Relaxed point defects in Zr3Hf2Ge5 (I4/mmm)

Each is one defect in a periodic cell, named by the atoms that it adds and removes. Nearby atoms may have rearranged, and its site needn't be the most stable one. Unless it was free, the lattice is the bulk crystal's, which may come from another functional.

One Hf vacancy (Ge45Hf17Zr27), relaxed in r2SCAN:
89
Lattice="11.5587 0 0 0 11.5587 0 -17.3381 -17.3381 13.6288" pbc="T T T"
Zr 0 0 0.022
Zr 3.85 0 0.003
Zr 7.708 0 0.003
Ge 1.924 1.924 0.005
Ge 5.779 1.925 -0.001
Ge 9.635 1.924 0.005
Zr 3.848 3.848 0
Zr 7.711 3.848 0
Zr 0 3.85 0.003
Ge 1.925 5.779 -0.001
Ge 9.633 5.779 -0.001
Zr 0 7.708 0.003
Zr 3.848 7.711 0
Zr 7.711 7.711 0
Ge 1.924 9.635 0.005
Ge 5.779 9.633 -0.001
Ge 9.635 9.635 0.005
Zr 5.779 -1.927 2.741
Ge 3.851 0 2.749
Ge 7.708 0 2.749
Zr 5.779 1.927 2.741
Ge 0 3.851 2.749
Ge 3.853 3.853 2.744
Ge 7.705 3.853 2.744
Zr -1.927 5.779 2.741
Zr 1.927 5.779 2.741
Zr 5.779 5.779 2.714
Ge 0 7.708 2.749
Ge 3.853 7.705 2.744
Ge 7.705 7.705 2.744
Zr -1.921 -1.921 2.757
Zr 1.921 -1.921 2.757
Zr -1.921 1.921 2.757
Zr 1.921 1.921 2.757
Ge 0 0 2.863
Ge -5.779 -5.779 5.47
Ge -1.928 -5.779 5.469
Ge 1.928 -5.779 5.469
Hf -3.844 -3.844 5.456
Hf 0 -3.84 5.457
Hf 3.844 -3.844 5.456
Ge -5.779 -1.928 5.469
Ge -1.884 -1.884 5.47
Ge 1.884 -1.884 5.47
Hf -3.84 0 5.457
Hf 3.84 0 5.457
Ge -5.779 1.928 5.469
Ge -1.884 1.884 5.47
Ge 1.884 1.884 5.47
Hf -3.844 3.844 5.456
Hf 0 3.84 5.457
Hf 3.844 3.844 5.456
Ge 0 0 8.027
Hf -9.638 -9.638 8.155
Hf -5.779 -9.632 8.171
Hf -1.92 -9.638 8.155
Ge -7.705 -7.705 8.157
Ge -3.854 -7.705 8.157
Ge 0 -7.705 8.156
Hf -9.632 -5.779 8.171
Hf -5.779 -5.779 8.197
Hf -1.927 -5.779 8.171
Ge -7.705 -3.854 8.157
Ge -3.854 -3.854 8.157
Ge 0 -3.853 8.156
Hf -9.638 -1.92 8.155
Hf -5.779 -1.927 8.171
Hf -1.92 -1.92 8.155
Ge -7.705 0 8.156
Ge -3.853 0 8.156
Ge -13.482 -13.482 10.878
Ge -9.635 -13.482 10.878
Ge -5.779 -13.484 10.885
Zr -11.559 -11.559 10.862
Zr -7.709 -11.559 10.885
Zr -3.85 -11.559 10.885
Ge -13.482 -9.635 10.878
Ge -9.635 -9.635 10.878
Ge -5.779 -9.633 10.885
Zr -11.559 -7.709 10.885
Zr -7.71 -7.71 10.888
Zr -3.849 -7.71 10.888
Ge -13.484 -5.779 10.885
Ge -9.633 -5.779 10.885
Ge -5.779 -5.779 10.912
Zr -11.559 -3.85 10.885
Zr -7.71 -3.849 10.888
Zr -3.849 -3.849 10.888
Ge -11.559 -11.559 13.597

One Zr vacancy (Ge45Hf18Zr26), relaxed in r2SCAN:
89
Lattice="11.5587 0 0 0 11.5587 0 -17.3381 -17.3381 13.6288" pbc="T T T"
Zr 0 0 0.021
Zr 3.853 0 0
Zr 7.706 0 0
Ge 1.927 1.927 0
Ge 9.631 1.927 0
Zr 0 3.853 0
Zr 0 7.706 0
Ge 1.927 9.631 0
Ge 9.631 9.631 0
Zr -1.931 -1.931 2.74
Zr 1.931 -1.931 2.74
Zr 5.779 -1.929 2.739
Ge 3.854 0 2.746
Ge 7.705 0 2.746
Zr -1.931 1.931 2.74
Zr 1.931 1.931 2.74
Zr 5.779 1.929 2.739
Ge 0 3.854 2.746
Ge 3.855 3.855 2.743
Ge 7.704 3.855 2.743
Zr -1.929 5.779 2.739
Zr 1.929 5.779 2.739
Zr 5.779 5.779 2.72
Ge 0 7.705 2.746
Ge 3.855 7.704 2.743
Ge 7.704 7.704 2.743
Ge 0 0 2.77
Ge -5.779 -5.779 5.448
Ge -1.926 -5.779 5.471
Ge 1.926 -5.779 5.471
Hf 0 -3.85 5.46
Hf -3.849 -3.849 5.46
Hf 3.849 -3.849 5.46
Ge -5.779 -1.926 5.471
Ge -1.925 -1.925 5.474
Ge 1.925 -1.925 5.474
Hf -3.85 0 5.46
Hf 0 0 5.482
Hf 3.85 0 5.46
Ge -5.779 1.926 5.471
Ge -1.925 1.925 5.474
Ge 1.925 1.925 5.474
Hf -3.849 3.849 5.46
Hf 3.849 3.849 5.46
Hf 0 3.85 5.46
Hf -9.644 -9.644 8.184
Hf -5.779 -9.632 8.176
Hf -1.915 -9.644 8.184
Ge -7.708 -7.708 8.162
Ge -3.851 -7.708 8.162
Ge 0 -7.707 8.163
Hf -9.632 -5.779 8.176
Hf -5.779 -5.779 8.154
Hf -1.927 -5.779 8.176
Ge -7.708 -3.851 8.162
Ge -3.851 -3.851 8.162
Ge 0 -3.852 8.163
Hf -9.644 -1.915 8.184
Hf -5.779 -1.927 8.176
Hf -1.915 -1.915 8.184
Ge -7.707 0 8.163
Ge -3.852 0 8.163
Ge 0 0 8.264
Ge -5.779 -13.488 10.886
Ge -13.418 -13.418 10.887
Ge -9.699 -13.418 10.887
Zr -7.718 -11.559 10.89
Zr -3.841 -11.559 10.89
Ge -13.418 -9.699 10.887
Ge -9.699 -9.699 10.887
Ge -5.779 -9.63 10.886
Zr -11.559 -7.718 10.89
Zr -7.723 -7.723 10.89
Zr -3.836 -7.723 10.89
Ge -13.488 -5.779 10.886
Ge -9.63 -5.779 10.886
Ge -5.779 -5.779 10.885
Zr -11.559 -3.841 10.89
Zr -7.723 -3.836 10.89
Zr -3.836 -3.836 10.89
Ge -11.559 -11.559 13.528
Ge -11.559 -15.409 13.626
Zr -13.479 -13.479 13.622
Zr -9.639 -13.479 13.622
Ge -15.409 -11.559 13.626
Ge -7.709 -11.559 13.626
Zr -13.479 -9.639 13.622
Zr -9.639 -9.639 13.622
Ge -11.559 -7.709 13.626

One Ge vacancy (Ge44Hf18Zr27), relaxed in r2SCAN:
89
Lattice="11.5587 0 0 0 11.5587 0 -17.3381 -17.3381 13.6288" pbc="T T T"
Zr 0 0 0
Zr 3.847 0 0
Zr 7.712 0 0
Ge 1.938 1.938 0
Ge 5.779 1.942 0
Ge 9.621 1.938 0
Zr 0 3.847 0
Zr 3.818 3.818 0
Zr 7.741 3.818 0
Ge 1.942 5.779 0
Ge 9.616 5.779 0
Zr 0 7.712 0
Zr 3.818 7.741 0
Zr 7.741 7.741 0
Ge 1.938 9.621 0
Ge 5.779 9.616 0
Ge 9.621 9.621 0
Zr -1.921 -1.921 2.743
Zr 1.921 -1.921 2.743
Zr 5.779 -1.937 2.729
Ge 0 0 2.742
Ge 3.853 0 2.742
Ge 7.705 0 2.742
Zr -1.921 1.921 2.743
Zr 1.921 1.921 2.743
Zr 5.779 1.937 2.729
Ge 0 3.853 2.742
Ge 3.86 3.86 2.731
Ge 7.699 3.86 2.731
Zr -1.937 5.779 2.729
Zr 1.937 5.779 2.729
Ge 0 7.705 2.742
Ge 3.86 7.699 2.731
Ge 7.699 7.699 2.731
Zr 5.779 5.779 2.777
Ge -5.779 -5.779 5.45
Ge -1.927 -5.779 5.466
Ge 1.927 -5.779 5.466
Hf -3.851 -3.851 5.459
Hf 0 -3.853 5.455
Hf 3.851 -3.851 5.459
Ge -5.779 -1.927 5.466
Ge -1.928 -1.928 5.467
Ge 1.928 -1.928 5.467
Hf -3.853 0 5.455
Hf 0 0 5.465
Hf 3.853 0 5.455
Ge -5.779 1.927 5.466
Ge -1.928 1.928 5.467
Ge 1.928 1.928 5.467
Hf -3.851 3.851 5.459
Hf 0 3.853 5.455
Hf 3.851 3.851 5.459
Hf -9.63 -9.63 8.17
Hf -5.779 -9.632 8.174
Hf -1.929 -9.63 8.17
Ge -7.707 -7.707 8.161
Ge -3.852 -7.707 8.161
Ge 0 -7.707 8.163
Hf -9.632 -5.779 8.174
Hf -5.779 -5.779 8.164
Hf -1.926 -5.779 8.174
Ge -7.707 -3.852 8.161
Ge -3.852 -3.852 8.161
Ge 0 -3.852 8.163
Hf -9.63 -1.929 8.17
Hf -5.779 -1.926 8.174
Hf -1.929 -1.929 8.17
Ge -7.707 0 8.163
Ge -3.852 0 8.163
Ge 0 0 8.179
Ge -13.478 -13.478 10.897
Ge -9.639 -13.478 10.897
Ge -5.779 -13.485 10.887
Zr -11.559 -11.559 10.852
Zr -7.716 -11.559 10.9
Zr -3.843 -11.559 10.9
Ge -13.478 -9.639 10.897
Ge -9.639 -9.639 10.897
Ge -5.779 -9.633 10.887
Zr -11.559 -7.716 10.9
Zr -7.7 -7.7 10.886
Zr -3.858 -7.7 10.886
Ge -13.485 -5.779 10.887
Ge -9.633 -5.779 10.887
Ge -5.779 -5.779 10.887
Zr -7.7 -3.858 10.886
Zr -3.858 -3.858 10.886
Zr -11.559 -3.843 10.9
